Relaxed surfaces of InAl2N3 (Cmc21)

Miller indices refer to the conventional cell with roughly a = 3.2 Å, b = 16.9 Å, c = 5.3 Å. A slab's termination, or an adsorbate's site, needn't be the most stable one. Unless it was free, the lattice is the bulk crystal's, which may come from another functional.

A (010) slab (8 Al, 4 In and 12 N atoms), relaxed in r2SCAN with the first 8 atoms held:
24
Lattice="3.2185 0 0 0 5.2568 0 0 0 29.4215" pbc="T T F"
Al 0 0.012 12.802
N 0 3.354 13.013
N 1.609 0.725 13.579
Al 1.609 2.64 13.79
N 1.609 3.079 15.631
In 1.609 5.253 15.633
Al 0 2.61 16.568
N 0 0.754 16.783
N 0 3.048 7.208
In 0 5.087 7.349
Al 1.609 2.602 8.038
N 1.609 0.752 8.32
N 1.609 3.377 9.801
Al 1.609 5.225 10.053
In 0 2.633 10.945
N 0 0.453 10.959
N 0 3.386 18.275
Al 0 5.246 18.499
N 1.609 0.445 19.412
In 1.609 2.602 19.387
Al 1.609 0.112 21.341
N 1.609 3.438 21.525
N 0 0.83 21.943
Al 0 2.602 21.965

A (130) slab (16 Al, 8 In and 24 N atoms), relaxed in r2SCAN:
48
Lattice="5.2568 0 0 0 9.7416 0 0 0 23.8432" pbc="T T F"
N 0.781 0.192 7.236
In 2.534 3.294 7.3
N 0.49 3.258 7.379
N 0.774 6.302 7.398
Al 2.498 9.735 7.56
Al 2.5 6.461 7.717
N 3.406 1.504 8.012
In 0.032 8.154 8
Al 0.027 1.628 8.088
Al 0.044 4.83 8.21
N 3.128 8.115 8.205
N 3.388 4.983 8.352
N 0.447 1.639 10.045
N 0.734 4.713 10.039
In 2.62 1.682 10.07
Al 2.599 8.133 10.114
N 0.748 8.316 10.103
Al 2.628 4.88 10.154
In 0.01 6.526 10.945
N 3.377 9.623 10.887
Al 5.245 0.036 10.96
Al 0.017 3.235 10.965
N 3.08 6.513 10.995
N 3.366 3.424 11.098
N 0.738 3.128 12.745
N 0.452 0.039 12.848
In 2.638 0.026 12.898
Al 2.646 3.316 12.879
Al 2.617 6.515 12.883
N 0.748 6.671 12.956
Al 0 1.671 13.689
N 3.376 7.977 13.74
Al 5.228 8.161 13.729
N 3.363 1.838 13.804
N 3.075 4.913 13.798
In 5.249 4.87 13.773
N 0.76 1.569 15.491
Al 2.672 1.721 15.633
N 0.5 8.178 15.638
Al 2.656 4.924 15.755
N 0.777 5.048 15.831
In 2.66 8.139 15.843
Al 5.128 0.091 16.126
Al 5.126 6.558 16.283
N 3.403 0.25 16.445
N 3.118 3.294 16.464
In 5.162 3.258 16.543
N 3.41 6.36 16.607

A (110) slab (16 Al, 8 In and 24 N atoms), relaxed in r2SCAN:
48
Lattice="5.2568 0 0 0 8.6129 0 0 0 26.2797" pbc="T T F"
N 0.524 2.512 7.203
In 2.576 2.613 7.165
N 3.422 4.422 7.733
Al 5.163 4.052 7.873
N 0.785 8.154 8.121
N 3.407 1.051 8.384
Al 0.033 1.181 8.421
Al 2.512 8.076 8.478
N 0.752 4.771 9.348
Al 2.65 4.959 9.331
In 0.003 6.804 9.495
N 3.096 6.773 9.658
N 0.443 1.856 10.287
In 2.635 1.901 10.281
Al 0.016 3.658 10.735
N 3.363 3.885 10.767
Al 2.594 7.38 11.417
N 0.734 7.567 11.388
N 3.363 0.456 11.661
Al 5.235 0.635 11.693
N 0.731 4.137 12.424
Al 2.635 4.351 12.462
N 3.067 6.164 12.814
In 5.248 6.156 12.78
N 0.439 1.246 13.465
In 2.62 1.254 13.5
Al 0.007 3.059 13.818
N 3.359 3.273 13.856
Al 2.607 6.775 14.586
N 0.734 6.954 14.618
Al 5.223 0.031 14.863
N 3.362 8.456 14.892
N 0.734 3.525 15.513
Al 2.644 3.752 15.544
In 0.007 5.509 15.998
N 3.071 5.554 15.993
N 0.467 0.638 16.622
In 2.632 0.607 16.785
Al 0.021 2.451 16.949
N 3.381 2.639 16.932
Al 5.14 7.947 17.802
Al 2.661 6.229 17.859
N 0.778 6.359 17.895
N 3.413 7.869 18.159
Al 2.535 3.358 18.406
N 0.794 2.988 18.546
In 5.204 4.798 19.115
N 3.152 4.898 19.077

A (100) slab (28 Al, 14 In and 42 N atoms), relaxed in r2SCAN:
84
Lattice="5.2568 0 0 0 16.9224 0 0 0 23.9954" pbc="T T F"
N 0.798 7.689 7.047
N 3.427 9.233 7.047
N 0.516 1.925 7.21
In 2.576 2.031 7.156
In 5.204 14.891 7.156
N 3.144 14.997 7.21
N 3.418 3.924 7.326
N 0.79 12.999 7.326
Al 2.546 7.707 7.368
Al 5.174 9.215 7.368
Al 5.156 3.578 7.534
Al 2.528 13.344 7.534
In 0.008 6.559 8.643
In 2.636 10.363 8.643
N 3.389 0.769 8.674
Al 0.004 0.936 8.712
Al 2.633 15.987 8.712
N 0.76 16.154 8.674
Al 2.654 4.746 8.805
N 3.089 6.588 8.779
N 0.461 10.334 8.779
Al 0.026 12.176 8.805
N 0.754 4.545 8.857
N 3.382 12.377 8.857
N 0.445 1.873 10.379
In 2.635 1.896 10.354
Al 0.011 3.731 10.439
N 3.361 3.954 10.421
Al 2.596 7.524 10.396
N 0.728 7.69 10.35
N 3.356 9.233 10.35
Al 5.224 9.399 10.396
N 0.732 12.969 10.421
Al 2.639 13.191 10.439
In 0.007 15.027 10.354
N 3.073 15.049 10.379
N 3.368 0.76 11.998
Al 5.236 0.95 11.998
N 0.734 4.52 11.998
Al 2.639 4.737 11.998
N 3.066 6.585 11.998
In 5.247 6.573 11.998
N 0.437 10.338 11.998
In 2.618 10.349 11.998
Al 0.011 12.185 11.998
N 3.362 12.402 11.998
Al 2.607 15.973 11.998
N 0.74 16.162 11.998
N 0.445 1.873 13.616
In 2.635 1.896 13.641
Al 0.011 3.731 13.556
N 3.361 3.954 13.575
Al 2.596 7.524 13.6
N 0.728 7.69 13.645
N 3.356 9.233 13.645
Al 5.224 9.399 13.6
N 0.732 12.969 13.575
Al 2.639 13.191 13.556
In 0.007 15.027 13.641
N 3.073 15.049 13.616
N 0.754 4.545 15.139
N 3.382 12.377 15.139
Al 2.654 4.746 15.19
N 3.089 6.588 15.217
N 0.461 10.334 15.217
Al 0.026 12.176 15.19
N 3.389 0.769 15.321
Al 0.004 0.936 15.283
Al 2.633 15.987 15.283
N 0.76 16.154 15.321
In 0.008 6.559 15.353
In 2.636 10.363 15.353
Al 5.156 3.578 16.461
Al 2.528 13.344 16.461
Al 2.546 7.707 16.628
Al 5.174 9.215 16.628
N 3.418 3.924 16.669
N 0.79 12.999 16.669
N 0.516 1.925 16.785
In 2.576 2.031 16.839
In 5.204 14.891 16.839
N 3.144 14.997 16.785
N 0.798 7.689 16.948
N 3.427 9.233 16.948

A (150) slab (20 Al, 10 In and 30 N atoms), relaxed in r2SCAN with the first 23 atoms held:
60
Lattice="5.2568 0 0 0 11.6761 0 0 0 25.8834" pbc="T T F"
Al 5.238 4.021 10.823
N 0.725 8.816 10.941
Al 2.64 8.969 11.086
Al 0.012 7.143 11.571
N 3.354 7.296 11.717
Al 2.61 0.415 11.835
N 0.754 0.57 11.983
N 3.079 10.303 12.355
In 5.253 10.304 12.356
N 0.45 3.591 12.635
In 2.625 3.59 12.633
N 3.382 1.648 13.007
Al 5.238 1.803 13.155
N 0.725 6.598 13.273
Al 2.64 6.751 13.419
Al 0.012 4.925 13.903
N 3.354 5.078 14.049
Al 2.61 9.873 14.167
N 0.754 10.028 14.315
N 3.079 8.085 14.687
In 5.253 8.086 14.689
N 0.45 1.373 14.967
In 2.625 1.372 14.966
N 0.779 5.098 7.165
Al 2.499 4.777 7.432
N 3.102 3.094 7.72
In 5.153 3.325 7.707
N 0.486 8.037 8.028
In 2.531 8.075 7.968
N 3.396 6.174 8.232
Al 0.018 6.298 8.364
N 0.763 11.002 8.769
Al 2.498 11.084 9.098
Al 0.039 9.369 9.208
N 3.382 9.488 9.371
Al 2.609 2.629 9.466
N 0.749 2.807 9.598
In 0.012 0.861 9.973
N 3.106 0.86 10.026
N 0.437 5.805 10.27
In 2.625 5.837 10.282
N 3.37 3.882 10.662
N 3.364 11.094 15.386
Al 5.223 11.281 15.45
N 0.747 4.427 15.596
Al 2.651 4.59 15.756
Al 0.031 2.779 16.207
N 3.379 2.926 16.316
Al 2.66 7.65 16.615
N 0.778 7.764 16.73
In 5.181 5.84 17.001
N 3.125 5.894 16.954
N 0.483 10.867 17.324
Al 5.13 9.127 17.54
In 2.658 10.763 17.476
Al 2.569 2.177 17.814
N 0.783 2.259 17.826
N 3.409 8.853 17.783
Al 5.153 0.742 18.193
N 3.409 0.772 18.539

A (190) slab (28 Al, 14 In and 42 N atoms), relaxed in r2SCAN:
84
Lattice="5.2568 0 0 0 16.7735 0 0 0 24.4207" pbc="T T F"
N 3.407 13.05 7.126
N 0.78 3.349 7.292
N 3.092 7.424 7.288
In 5.14 7.677 7.337
N 0.78 9.534 7.385
In 2.599 14.928 7.406
Al 2.5 9.122 7.546
N 0.534 14.894 7.458
N 3.413 1.729 7.634
Al 2.53 3.3 7.637
Al 5.128 13.228 7.585
Al 5.202 1.805 7.662
N 3.393 10.175 8.75
In 0.011 4.628 8.81
Al 2.612 6.448 8.821
N 0.761 0.725 8.936
N 3.091 4.576 8.875
Al 0 10.285 8.887
In 2.63 12.149 8.872
N 0.744 6.61 8.987
N 0.462 12.123 8.977
Al 0.038 15.759 9.026
Al 2.671 0.813 9.077
N 3.389 15.847 9.225
N 3.373 7.333 10.323
Al 5.239 7.449 10.512
N 0.449 9.325 10.537
N 0.736 14.765 10.527
Al 2.611 3.682 10.554
In 2.638 9.323 10.575
Al 0.014 13.002 10.616
N 3.079 1.814 10.651
In 5.256 1.851 10.662
N 0.753 3.83 10.683
Al 2.648 14.852 10.689
N 3.359 13.079 10.77
N 3.39 4.562 11.988
N 0.455 6.541 12.136
In 2.63 6.531 12.141
N 0.735 11.998 12.071
Al 5.246 4.677 12.155
Al 0.02 10.223 12.168
Al 2.618 0.881 12.265
N 3.364 10.333 12.349
Al 2.649 12.108 12.253
In 0.002 15.801 12.28
N 3.084 15.791 12.285
N 0.761 0.996 12.433
N 3.382 1.728 13.737
Al 0.02 7.48 13.732
N 0.731 9.252 13.65
N 0.45 3.744 13.769
In 2.628 3.707 13.759
Al 2.643 9.329 13.805
In 0.009 13.008 13.845
Al 5.24 1.876 13.867
N 3.365 7.566 13.894
N 3.078 13.006 13.884
Al 2.61 14.882 13.908
N 0.745 14.999 14.098
N 0.761 6.485 15.196
Al 0.043 4.745 15.343
Al 2.667 6.572 15.394
N 3.09 10.209 15.444
N 3.373 15.722 15.433
N 0.463 0.982 15.545
N 3.389 4.833 15.485
In 0.002 10.182 15.548
Al 2.628 12.046 15.534
In 2.639 0.93 15.61
Al 5.24 15.884 15.6
N 0.764 12.156 15.671
Al 5.159 2.258 16.784
N 0.785 3.828 16.787
Al 2.574 3.753 16.759
Al 2.5 9.104 16.836
Al 5.128 13.21 16.875
N 3.162 7.438 16.962
In 5.227 7.403 17.014
N 3.408 12.798 17.036
N 3.409 2.209 17.129
In 2.512 14.654 17.084
N 0.464 14.907 17.132
N 0.778 9.282 17.294
